Relaxed structures from a DFT study of an N vacancy near the interface of Al2O3 on GaN(0001)

They can include metastable forms and reference structures, such as a clean host or a free molecule. Learned potentials proposed many of the starting structures, and made any amorphous part.

A periodic cell (Al52Ga75H4N74O79, charge +3), relaxed in r2SCAN:
284
Lattice="11.4785 0 0 -0.4415 11.47 0 -0.3313 -0.3754 23.6772" pbc="T T T"
N 0.775 10.092 0.036
N 8.731 2.464 0.064
N 2.507 4.014 0.071
N 10.916 4.801 0.119
N 6.527 0.178 0.227
N 0.314 1.702 0.192
N 4.739 6.271 0.205
N 1.665 7.073 0.249
N 6.956 8.527 0.184
N 3.898 9.371 0.186
Ga 7.299 3.716 0.286
N 10.014 7.815 0.323
N 9.141 10.891 0.288
Ga 5.128 1.469 0.639
Ga 2.144 2.205 0.683
Ga 10.462 3.028 0.746
Ga 4.277 4.485 0.744
Ga 2.529 10.627 0.726
Ga 8.288 0.734 0.817
Ga 1.209 5.256 0.782
Ga 3.457 7.591 0.822
Ga 0.327 8.37 0.835
Ga 5.654 9.831 0.827
Ga 10.958 11.344 0.789
N 7.794 5.371 0.912
Ga 9.616 6.008 0.912
Ga 6.48 6.786 0.903
Ga 8.671 9.086 0.904
N 5.189 1.47 2.649
N 2.128 2.234 2.666
N 10.516 3.018 2.712
N 4.3 4.541 2.716
N 1.222 5.297 2.732
N 2.54 10.643 2.697
N 10.953 11.407 2.738
N 8.276 0.732 2.758
N 9.717 6.1 2.846
N 6.452 6.925 2.841
N 3.421 7.594 2.761
N 0.368 8.378 2.768
N 8.715 9.114 2.828
N 5.634 9.922 2.764
Ga 7.91 5.823 3.32
Ga 6.5 0.22 3.399
Ga 3.399 0.923 3.354
Ga 0.407 1.703 3.371
Ga 2.497 4.017 3.378
Ga 4.721 6.331 3.427
Ga 1.666 7.081 3.41
Ga 3.862 9.384 3.386
Ga 0.805 10.143 3.416
Ga 9.204 10.873 3.415
Ga 9.017 2.259 3.532
Ga 5.283 3.148 3.47
Ga 10.974 4.787 3.451
Ga 10.11 7.894 3.453
Ga 6.934 8.687 3.473
N 7.848 5.53 5.238
N 6.522 0.206 5.329
N 3.431 0.96 5.301
N 0.352 1.716 5.316
N 5.641 3.243 5.305
N 2.543 4.005 5.322
N 4.743 6.313 5.35
N 1.66 7.066 5.349
N 3.867 9.381 5.329
N 9.186 10.912 5.35
N 8.757 2.482 5.362
N 10.957 4.762 5.375
N 10.066 7.847 5.378
N 6.971 8.629 5.389
N 0.786 10.132 5.35
Ga 7.416 3.776 5.947
Ga -0.081 -0.064 6.021
Ga 8.279 0.668 6.023
Ga 5.184 1.437 6
Ga 2.111 2.221 6
Ga 10.554 2.992 6.046
Ga 4.293 4.544 5.982
Ga 1.237 5.293 6.029
Ga 9.624 6.049 5.979
Ga 6.522 6.825 5.962
Ga 3.419 7.602 5.988
Ga 0.354 8.35 6.027
Ga 8.75 9.122 6.024
Ga 5.622 9.89 6.003
Ga 2.543 10.646 6
N 8.296 0.683 7.94
N 5.18 1.464 7.914
N 2.1 2.214 7.941
N 7.419 3.756 7.875
N 4.317 4.523 7.891
N 9.607 6.035 7.912
N 6.55 6.825 7.889
N 3.429 7.593 7.918
N 8.77 9.114 7.95
N 5.632 9.9 7.929
N 2.535 10.646 7.933
N -0.072 -0.079 7.959
N 10.527 2.965 7.966
N 1.226 5.276 7.977
N 0.355 8.33 7.96
Ga 5.644 3.249 8.524
Ga 4.774 6.321 8.509
Ga 6.982 8.63 8.537
Ga 6.515 0.213 8.595
Ga 3.421 0.944 8.609
Ga 8.739 2.47 8.56
Ga 2.573 3.987 8.573
Ga 10.909 4.771 8.603
Ga 7.846 5.543 8.572
Ga 1.684 7.075 8.608
Ga 10.071 7.804 8.606
Ga 3.863 9.381 8.572
Ga 0.794 10.1 8.642
Ga 9.204 10.896 8.618
Ga 0.358 1.677 8.662
N 5.641 3.262 10.434
N 4.787 6.331 10.418
N 6.497 0.257 10.524
N 3.402 0.934 10.547
N 8.745 2.467 10.479
N 2.609 3.98 10.516
N 7.82 5.542 10.517
N 10.076 7.764 10.546
N 6.995 8.671 10.458
N 3.858 9.387 10.498
N 9.222 10.902 10.55
N 0.353 1.645 10.636
N 10.884 4.757 10.56
N 1.705 7.041 10.573
N 0.805 10.033 10.592
Ga 1.235 5.226 11.012
Ga 10.482 2.939 11.147
Ga 7.399 3.732 11.06
Ga 4.386 4.566 11.078
Ga 6.517 6.874 11.083
Ga 3.496 7.597 11.105
Ga 8.778 9.12 11.107
Ga 5.642 9.926 11.078
Ga 8.287 0.688 11.197
Ga 5.152 1.526 11.176
Ga 2.13 2.22 11.222
Ga 2.542 10.621 11.226
Ga 9.542 6.031 11.278
Ga 0.345 8.249 11.266
Ga -0.505 11.283 11.325
H 8.335 0.663 12.73
O 1.131 5.03 12.835
O 6.59 7.382 12.843
O 4.79 1.924 12.942
O 7.322 3.361 12.869
O 4.795 4.782 12.911
O 3.89 7.506 12.899
O 9.08 8.971 12.93
O 5.354 9.992 12.887
O 1.82 2.446 13.054
O 10.401 3 13.072
O 9.04 6.136 13.121
O -0.242 10.717 13.112
O 2.565 10.84 13.102
O 0.239 7.862 13.163
Al 5.605 3.297 13.726
Al 8.149 7.675 13.663
Al 0.507 3.601 13.787
Al 5.305 8.378 13.813
Al 8.735 2.874 13.868
Al 4.042 6.061 13.92
Al 0.865 6.387 13.926
Al 4.179 10.884 13.934
Al 10.579 9.202 14.074
Al 1.143 11.139 14.319
Al 2.824 2.388 14.526
O 8.666 1.323 14.775
O -0.272 5.232 14.8
O 2.442 6.195 14.769
Al 9.363 5.726 14.883
O 6.972 8.616 14.86
O 5.532 0.458 15.015
O 4.094 3.589 14.956
O 4.253 9.412 14.974
O 5.088 6.849 15.078
O 9.671 7.62 15.084
O 3.032 0.744 15.236
O 0.424 0.783 15.199
O 6.648 2.952 15.201
O 8.986 4.01 15.151
O 0.732 9.625 15.24
O 9.453 10.233 15.236
Al 10.152 0.487 15.386
O 1.341 3.159 15.377
Al 7.023 1.163 15.59
O 7.556 5.944 15.645
Al 7.96 9.638 15.945
Al 6.515 7.311 16.123
Al 7.467 4.209 16.219
Al 4.498 0.828 16.49
Al 2.437 6.488 16.513
Al 0.616 1.969 16.642
Al -0.11 5.032 16.59
O 7.248 11.084 16.57
Al 4.294 3.95 16.665
Al 4.086 9.15 16.659
O 10.333 1.404 16.884
O 9.774 5.816 16.919
O 0.769 6.464 16.922
O 2.604 8.207 16.877
Al 1.002 9.104 16.891
Al 9.646 7.61 16.967
O 7.995 8.266 17.084
O 6.135 1.436 17.213
O 5.885 4.519 17.239
O 3.796 2.364 17.259
O 3.221 5.191 17.43
O 5.35 8.058 17.365
O 10.795 8.879 17.431
O -0.021 3.547 17.53
O 3.978 10.744 17.47
O 8.497 3.804 17.727
Al 9.53 2.436 18.027
Al 7.12 0.348 18.08
O 1.517 1.416 18.161
O 1.568 9.85 18.493
Al 9.097 5.364 18.57
O 8.458 1.177 18.785
Al 3.179 2.279 18.897
Al 5.827 4.639 18.996
O 9.692 7.199 18.99
Al 5.081 7.675 19.07
Al 10.265 9.286 19.091
Al 1.52 -0.041 19.222
O 5.902 10.766 19.27
O -0.639 11.01 19.287
Al 0.273 3.463 19.395
O 2.108 3.673 19.397
Al 2.926 5.31 19.373
O 4.659 6.001 19.412
O 8.681 10.1 19.394
Al 4.081 10.642 19.355
O 10.518 2.195 19.531
O 10.654 4.941 19.491
O 7.47 5.253 19.487
O 1.664 6.623 19.493
O 3.753 8.796 19.47
O 3.385 0.6 19.614
O 4.807 3.312 19.641
Al 9.847 0.472 19.662
Al 1.938 8.43 19.657
Al -0.21 6.662 19.812
Al 7.106 9.653 19.878
O 6.514 8.045 19.976
O 0.097 8.501 20.085
O 1.558 -0.287 21.144
Al 7.597 5.151 21.231
O 0.503 3.624 21.337
O 3.097 5.111 21.317
O 3.972 10.626 21.34
O 9.31 0.605 21.409
O 6.715 2.129 21.375
Al 5.19 2.957 21.439
O 3.404 2.287 21.549
O 2.023 8.64 21.484
O 8.877 3.92 21.586
O 10.772 6.328 21.568
Al 3.153 0.455 21.65
O 5.899 4.786 21.654
O 7.234 9.712 21.662
Al 8.36 2.109 21.819
Al 2.221 3.641 21.837
O 7.982 6.791 21.82
O 4.824 7.63 21.774
O 10.003 9.218 21.776
Al 0.457 9.572 21.753
Al 10.579 4.547 21.896
Al 6.612 8.032 21.917
Al 4.504 5.891 22.016
Al 3.654 8.999 21.995
Al 8.756 10.448 22.137
Al 9.605 7.492 22.172
H -0.03 1.303 22.847
H 6.222 -0.239 22.882
H 1.337 6.739 22.906
N 3.069 0.516 23.646
N 5.193 2.856 23.641

A periodic cell (Al52Ga75H4N74O79, charge +3), relaxed in r2SCAN:
284
Lattice="11.4785 0 0 -0.4415 11.47 0 -0.3313 -0.3754 23.6772" pbc="T T T"
N 5.521 3.226 0.026
N 0.785 10.087 0.025
N 8.762 2.451 0.067
Ga 7.311 3.697 0.129
N 2.515 4.01 0.077
N 10.945 4.792 0.098
N 7.848 5.486 0.085
N 6.535 0.178 0.228
N 0.331 1.691 0.184
N 4.74 6.268 0.17
N 1.682 7.067 0.239
N 6.96 8.546 0.151
N 3.904 9.371 0.175
N 10.034 7.823 0.287
N 9.149 10.889 0.274
Ga 5.134 1.459 0.649
Ga 2.156 2.198 0.679
Ga 10.485 3.023 0.728
Ga 4.282 4.491 0.74
Ga 2.534 10.621 0.715
Ga 8.299 0.732 0.807
Ga 1.214 5.254 0.773
Ga 9.577 5.995 0.771
Ga 6.537 6.747 0.751
Ga 3.475 7.586 0.802
Ga 0.338 8.358 0.806
Ga 5.662 9.824 0.806
Ga 10.965 11.334 0.774
Ga 8.68 9.08 0.863
N 5.186 1.43 2.659
N 2.13 2.212 2.665
N 10.52 2.989 2.702
N 4.289 4.517 2.715
N 1.209 5.28 2.727
N 9.628 6.016 2.741
N 6.512 6.799 2.728
N 3.44 7.567 2.747
N 0.365 8.338 2.749
N 2.537 10.614 2.691
N 10.954 11.38 2.729
N 8.279 0.7 2.753
N 8.719 9.08 2.796
N 5.64 9.877 2.75
Ga 6.506 0.183 3.392
Ga 3.394 0.894 3.352
Ga 0.41 1.677 3.364
Ga 2.487 3.998 3.372
Ga 10.953 4.762 3.414
Ga 4.745 6.297 3.389
Ga 1.678 7.056 3.396
Ga 10.103 7.846 3.395
Ga 6.939 8.631 3.415
Ga 3.863 9.359 3.375
Ga 0.8 10.112 3.402
Ga 9.206 10.841 3.399
Ga 9.024 2.224 3.523
Ga 5.273 3.116 3.459
Ga 7.934 5.88 3.503
N 6.524 0.182 5.322
N 3.429 0.94 5.299
N 0.35 1.697 5.311
N 5.644 3.226 5.295
N 2.542 3.987 5.317
N 10.949 4.751 5.348
N 7.855 5.529 5.333
N 4.758 6.298 5.322
N 1.664 7.046 5.336
N 10.065 7.808 5.333
N 6.968 8.59 5.345
N 3.868 9.362 5.318
N 0.784 10.11 5.338
N 9.185 10.885 5.336
N 8.757 2.464 5.352
Ga -0.082 -0.085 6.012
Ga 8.282 0.644 6.015
Ga 5.184 1.415 5.993
Ga 2.11 2.202 5.998
Ga 10.554 2.978 6.037
Ga 7.413 3.739 5.962
Ga 4.295 4.53 5.97
Ga 1.236 5.274 6.015
Ga 9.652 6.035 6.018
Ga 6.503 6.822 6.001
Ga 3.422 7.582 5.972
Ga 0.353 8.328 6.006
Ga 8.75 9.091 5.996
Ga 5.626 9.865 5.984
Ga 2.542 10.626 5.993
N 8.297 0.668 7.932
N 5.18 1.451 7.907
N 2.1 2.201 7.938
N 7.42 3.74 7.883
N 4.318 4.513 7.881
N 9.614 6.023 7.933
N 6.545 6.816 7.91
N 3.428 7.577 7.904
N 0.35 8.315 7.943
N 8.77 9.093 7.926
N 5.636 9.883 7.912
N 2.537 10.631 7.926
N -0.071 -0.093 7.951
N 10.527 2.954 7.959
N 1.223 5.262 7.965
Ga 5.641 3.236 8.524
Ga 4.766 6.308 8.516
Ga 6.985 8.623 8.542
Ga 6.514 0.199 8.587
Ga 3.421 0.931 8.608
Ga 8.743 2.453 8.565
Ga 2.572 3.976 8.569
Ga 10.915 4.753 8.614
Ga 7.847 5.529 8.58
Ga 1.681 7.061 8.599
Ga 10.073 7.797 8.612
Ga 3.864 9.366 8.562
Ga 0.795 10.084 8.633
Ga 9.205 10.878 8.606
Ga 0.359 1.663 8.66
N 5.642 3.256 10.432
N 4.784 6.324 10.42
N 6.494 0.249 10.516
N 3.403 0.929 10.546
N 8.745 2.455 10.484
N 2.607 3.975 10.514
N 7.82 5.533 10.522
N 10.075 7.758 10.548
N 6.996 8.665 10.457
N 3.858 9.377 10.489
N 9.222 10.889 10.537
N 0.354 1.638 10.636
N 10.884 4.746 10.566
N 1.702 7.033 10.565
N 0.805 10.024 10.583
Ga 1.235 5.22 11.02
Ga 7.399 3.722 11.066
Ga 4.385 4.558 11.081
Ga 6.514 6.866 11.087
Ga 3.493 7.59 11.106
Ga 8.778 9.113 11.112
Ga 5.639 9.919 11.076
Ga 8.286 0.672 11.196
Ga 5.153 1.523 11.18
Ga 2.131 2.215 11.23
Ga 10.481 2.929 11.157
Ga 2.542 10.614 11.222
Ga 9.542 6.024 11.286
Ga 0.345 8.243 11.269
Ga -0.505 11.274 11.317
H 8.327 0.625 12.727
O 1.117 5.037 12.842
O 6.589 7.385 12.842
O 4.796 1.946 12.939
O 7.327 3.369 12.878
O 4.795 4.79 12.907
O 3.883 7.501 12.899
O 9.079 8.968 12.931
O 5.346 9.988 12.882
O 1.826 2.46 13.061
O 10.398 3.009 13.08
O 9.036 6.134 13.126
O -0.244 10.72 13.103
O 2.563 10.845 13.095
O 0.233 7.865 13.164
Al 5.608 3.316 13.736
Al 8.145 7.676 13.671
Al 0.503 3.606 13.797
Al 5.298 8.374 13.814
Al 8.736 2.896 13.886
Al 4.03 6.056 13.927
Al 0.85 6.392 13.938
Al 4.175 10.883 13.932
Al 10.577 9.21 14.076
Al 1.138 11.156 14.313
Al 2.827 2.416 14.544
O 8.658 1.334 14.765
O -0.286 5.241 14.816
O 2.429 6.203 14.771
Al 9.349 5.733 14.894
O 6.966 8.621 14.861
O 5.532 0.467 15.002
O 4.101 3.628 14.968
O 4.245 9.414 14.969
O 5.085 6.849 15.071
O 9.662 7.619 15.094
O 0.408 0.794 15.188
O 3.028 0.757 15.227
O 6.644 2.981 15.219
O 8.991 4.013 15.184
O 0.722 9.641 15.235
O 9.445 10.236 15.231
Al 10.137 0.492 15.386
O 1.337 3.165 15.383
Al 7.019 1.178 15.584
O 7.549 5.949 15.636
Al 7.954 9.643 15.949
Al 6.507 7.313 16.124
Al 7.471 4.226 16.261
Al 4.498 0.837 16.478
Al 2.42 6.491 16.516
Al 0.604 1.971 16.635
Al -0.151 5.041 16.612
O 7.255 11.101 16.567
Al 4.337 3.976 16.688
Al 4.07 9.156 16.655
O 10.319 1.399 16.887
O 0.757 6.454 16.937
O 2.585 8.215 16.868
Al 0.991 9.124 16.888
O 9.745 5.825 16.966
Al 9.633 7.612 16.985
O 7.983 8.271 17.088
O 6.133 1.448 17.2
O 3.804 2.379 17.234
O 5.915 4.552 17.31
O 3.236 5.212 17.425
O 5.334 8.063 17.352
O 10.789 8.884 17.431
O -0.057 3.54 17.526
O 3.973 10.755 17.456
O 8.489 3.826 17.77
Al 9.549 2.467 18.029
Al 7.132 0.379 18.072
O 1.521 1.421 18.141
O 1.571 9.87 18.481
Al 9.071 5.374 18.664
O 8.459 1.211 18.794
Al 3.192 2.292 18.871
O 9.7 7.224 19.02
Al 5.874 4.659 19.098
Al 5.07 7.685 19.057
Al 10.262 9.286 19.098
Al 1.521 -0.026 19.214
Al 4.083 10.662 19.34
O 5.899 10.812 19.261
O -0.632 11.01 19.285
Al 0.29 3.462 19.389
O 2.117 3.683 19.355
Al 2.921 5.323 19.353
O 4.65 6.016 19.428
O 8.679 10.124 19.363
O 10.541 2.192 19.525
O 10.685 4.95 19.505
O 1.676 6.646 19.475
O 3.753 8.82 19.453
Al 9.856 0.48 19.639
O 3.387 0.619 19.607
O 4.813 3.283 19.616
Al 1.946 8.45 19.643
O 7.506 5.227 19.653
Al -0.187 6.675 19.808
O 6.497 8.093 19.944
Al 7.102 9.691 19.854
O 0.115 8.517 20.08
O 1.567 -0.268 21.14
O 0.531 3.601 21.323
O 3.049 5.127 21.301
O 3.983 10.644 21.332
O 9.332 0.613 21.392
Al 5.178 2.979 21.403
O 6.745 2.221 21.486
Al 7.595 5.152 21.501
O 2.035 8.658 21.473
Al 3.162 0.465 21.646
O 3.421 2.3 21.562
O 8.956 3.884 21.555
O 5.803 4.777 21.562
O 10.808 6.341 21.569
O 7.229 9.76 21.636
O 8.014 6.904 21.731
O 10.02 9.255 21.748
Al 0.469 9.588 21.738
Al 8.428 2.129 21.8
Al 2.229 3.644 21.849
O 4.829 7.647 21.757
Al 10.616 4.546 21.86
Al 6.624 8.07 21.871
Al 4.468 5.909 21.967
Al 3.664 9.015 21.983
Al 9.628 7.524 22.128
Al 8.761 10.464 22.12
H -0.008 1.293 22.838
H 6.228 -0.239 22.883
H 1.35 6.724 22.895
N 3.078 0.511 23.646

A periodic cell (Al52Ga75H4N74O79, charge +2, net moment 1 μB), relaxed in r2SCAN:
284
Lattice="11.4785 0 0 -0.4415 11.47 0 -0.3313 -0.3754 23.6772" pbc="T T T"
N 5.536 3.232 0.004
N 0.784 10.093 0.04
N 8.745 2.46 0.084
N 2.517 4.012 0.088
N 10.944 4.795 0.115
N 7.852 5.504 0.074
N 6.531 0.179 0.237
N 0.325 1.697 0.196
N 4.741 6.27 0.176
N 6.959 8.552 0.16
N 3.901 9.373 0.189
Ga 7.319 3.722 0.268
N 1.679 7.07 0.252
N 10.033 7.831 0.299
N 9.146 10.898 0.286
Ga 5.139 1.468 0.67
Ga 2.15 2.201 0.7
Ga 2.535 10.628 0.737
Ga 8.291 0.736 0.834
Ga 10.476 3.027 0.755
Ga 4.288 4.489 0.755
Ga 1.216 5.254 0.793
Ga 9.579 6.005 0.797
Ga 6.537 6.756 0.772
Ga 3.473 7.586 0.816
Ga 0.336 8.364 0.828
Ga 5.662 9.828 0.824
Ga 10.961 11.341 0.794
Ga 8.678 9.089 0.883
N 5.191 1.448 2.67
N 2.112 2.214 2.677
N 10.494 2.991 2.717
N 4.311 4.504 2.723
N 1.222 5.274 2.741
N 6.525 6.782 2.74
N 2.539 10.628 2.708
N 10.949 11.385 2.741
N 8.276 0.718 2.771
N 9.612 6.014 2.756
N 3.438 7.569 2.757
N 0.354 8.337 2.767
N 8.717 9.098 2.81
N 5.646 9.865 2.764
Ga 6.504 0.184 3.391
Ga 3.408 0.927 3.36
Ga 0.37 1.692 3.373
Ga 5.484 3.177 3.413
Ga 2.521 3.987 3.378
Ga 10.951 4.762 3.412
Ga 4.75 6.292 3.385
Ga 1.673 7.056 3.404
Ga 10.072 7.832 3.405
Ga 6.951 8.599 3.423
Ga 3.863 9.363 3.383
Ga 0.795 10.118 3.411
Ga 9.19 10.878 3.41
Ga 8.847 2.389 3.468
Ga 7.882 5.662 3.453
N 6.52 0.185 5.327
N 3.425 0.943 5.308
N 0.346 1.7 5.322
N 5.646 3.229 5.312
N 2.541 3.989 5.326
N 7.851 5.524 5.344
N 4.757 6.298 5.324
N 1.662 7.048 5.346
N 10.062 7.811 5.345
N 3.865 9.363 5.327
N 0.781 10.113 5.349
N 9.182 10.888 5.348
N 8.746 2.472 5.361
N 10.945 4.754 5.352
N 6.966 8.591 5.355
Ga 11.392 -0.08 6.013
Ga 8.283 0.662 6.003
Ga 5.183 1.431 5.983
Ga 2.106 2.206 5.997
Ga 10.534 2.975 6.023
Ga 7.409 3.742 5.984
Ga 4.301 4.521 5.961
Ga 1.23 5.272 6.013
Ga 9.635 6.035 6.006
Ga 6.513 6.814 5.989
Ga 3.424 7.579 5.973
Ga 0.348 8.329 6.006
Ga 8.746 9.096 5.997
Ga 5.628 9.87 5.982
Ga 2.541 10.631 5.994
N 8.293 0.672 7.933
N 5.176 1.454 7.909
N 2.097 2.204 7.944
N 7.416 3.743 7.911
N 4.315 4.515 7.884
N 9.61 6.025 7.934
N 6.542 6.818 7.912
N 3.426 7.579 7.91
N 0.347 8.317 7.949
N 8.766 9.096 7.934
N 5.632 9.886 7.917
N 2.533 10.634 7.932
N -0.074 -0.09 7.958
N 10.522 2.956 7.96
N 1.219 5.264 7.97
Ga 5.635 3.238 8.529
Ga 4.765 6.308 8.513
Ga 6.98 8.624 8.539
Ga 6.511 0.204 8.583
Ga 3.42 0.934 8.606
Ga 8.74 2.454 8.568
Ga 2.57 3.98 8.567
Ga 10.909 4.755 8.608
Ga 7.844 5.533 8.583
Ga 1.677 7.062 8.597
Ga 10.069 7.797 8.609
Ga 3.862 9.368 8.561
Ga 0.791 10.088 8.633
Ga 9.199 10.882 8.604
Ga 0.353 1.669 8.656
N 5.635 3.259 10.442
N 4.781 6.326 10.424
N 6.489 0.253 10.519
N 8.742 2.457 10.493
N 2.603 3.979 10.517
N 7.816 5.537 10.531
N 6.991 8.669 10.461
N 3.854 9.38 10.493
N 9.218 10.893 10.541
N 3.4 0.931 10.551
N 0.349 1.641 10.64
N 10.879 4.749 10.569
N 1.698 7.036 10.57
N 10.071 7.76 10.552
N 0.802 10.026 10.588
Ga 1.229 5.223 11.02
Ga 7.395 3.725 11.068
Ga 4.38 4.562 11.084
Ga 6.511 6.871 11.088
Ga 3.489 7.593 11.106
Ga 8.774 9.116 11.111
Ga 5.635 9.924 11.077
Ga 8.281 0.674 11.198
Ga 5.148 1.525 11.185
Ga 2.127 2.218 11.227
Ga 10.478 2.933 11.159
Ga 2.539 10.617 11.223
Ga 9.538 6.027 11.289
Ga 0.341 8.245 11.269
Ga -0.509 11.277 11.317
H 8.315 0.622 12.731
O 1.112 5.039 12.847
O 6.585 7.389 12.847
O 7.322 3.373 12.885
O 4.787 4.791 12.916
O 3.879 7.507 12.902
O 9.076 8.971 12.935
O 5.341 9.995 12.887
O 4.791 1.946 12.951
O 1.828 2.462 13.062
O 10.397 3.011 13.088
O 9.034 6.138 13.136
O -0.247 10.722 13.107
O 2.56 10.847 13.1
O 0.229 7.867 13.17
Al 5.605 3.319 13.744
Al 8.141 7.68 13.674
Al 0.506 3.605 13.801
Al 5.294 8.382 13.818
Al 8.733 2.903 13.891
Al 4.028 6.063 13.931
Al 0.845 6.392 13.943
Al 4.172 10.893 13.94
Al 10.573 9.212 14.079
Al 1.136 11.155 14.316
Al 2.834 2.415 14.542
O 8.657 1.339 14.769
O -0.288 5.244 14.826
O 2.426 6.207 14.776
Al 9.345 5.739 14.907
O 6.964 8.626 14.865
O 5.534 0.471 15.013
O 4.105 3.626 14.981
O 4.245 9.421 14.977
O 5.082 6.857 15.076
O 9.657 7.625 15.105
O 0.412 0.796 15.19
O 3.034 0.758 15.23
O 6.643 2.984 15.229
O 8.985 4.019 15.19
O 0.719 9.642 15.241
O 9.443 10.244 15.233
Al 10.14 0.499 15.387
O 1.345 3.164 15.383
Al 7.02 1.182 15.594
O 7.541 5.952 15.649
Al 7.955 9.647 15.953
Al 6.503 7.32 16.131
Al 7.466 4.229 16.276
Al 4.498 0.842 16.491
Al 2.418 6.495 16.521
Al 0.612 1.976 16.642
Al -0.155 5.052 16.624
O 7.254 11.103 16.572
Al 4.337 3.977 16.705
Al 4.068 9.162 16.664
O 10.324 1.413 16.881
O 0.752 6.469 16.937
O 2.583 8.22 16.869
Al 0.986 9.124 16.896
O 9.738 5.829 16.971
Al 9.628 7.616 17.003
O 7.978 8.277 17.094
O 6.136 1.45 17.211
O 3.805 2.38 17.25
O 5.914 4.548 17.335
O 3.232 5.218 17.429
O 5.33 8.066 17.359
O 10.782 8.895 17.44
O -0.047 3.548 17.527
O 3.971 10.76 17.465
O 8.491 3.827 17.778
Al 9.553 2.469 18.034
Al 7.135 0.38 18.082
O 1.522 1.42 18.143
O 1.564 9.871 18.488
Al 9.065 5.374 18.678
O 8.47 1.208 18.789
Al 3.212 2.303 18.9
O 9.697 7.229 19.02
Al 5.873 4.656 19.133
Al 5.068 7.688 19.067
Al 10.263 9.296 19.11
Al 1.524 -0.02 19.222
O 5.899 10.81 19.266
O -0.633 11.019 19.298
Al 0.291 3.472 19.397
O 2.115 3.687 19.358
Al 2.92 5.326 19.367
O 4.646 6.02 19.433
O 8.678 10.128 19.371
Al 4.083 10.664 19.355
O 10.547 2.198 19.526
O 10.686 4.958 19.494
O 1.672 6.649 19.481
O 3.748 8.823 19.452
O 3.387 0.619 19.614
O 4.797 3.287 19.636
Al 9.856 0.491 19.659
O 7.511 5.225 19.674
Al 1.941 8.454 19.656
Al -0.194 6.677 19.819
Al 7.103 9.694 19.866
O 6.494 8.098 19.951
O 0.11 8.518 20.09
O 1.567 -0.267 21.149
O 0.529 3.615 21.329
O 3.045 5.132 21.309
O 3.978 10.641 21.339
O 9.326 0.624 21.407
O 6.732 2.166 21.421
Al 5.19 2.965 21.441
Al 7.594 5.151 21.543
O 2.033 8.66 21.482
O 3.412 2.299 21.569
O 8.952 3.878 21.57
O 5.801 4.775 21.558
O 10.794 6.337 21.573
O 7.229 9.764 21.645
Al 3.16 0.467 21.667
O 8.013 6.912 21.738
Al 8.392 2.131 21.827
O 4.826 7.649 21.762
O 10.018 9.262 21.758
Al 0.467 9.594 21.758
Al 2.228 3.648 21.866
Al 10.608 4.542 21.89
Al 6.622 8.074 21.886
Al 4.469 5.907 21.98
Al 3.661 9.016 22.002
Al 9.625 7.53 22.144
Al 8.758 10.474 22.138
H 6.228 -0.235 22.892
H -0.019 1.301 22.851
H 1.345 6.726 22.909
N 3.079 0.517 23.658
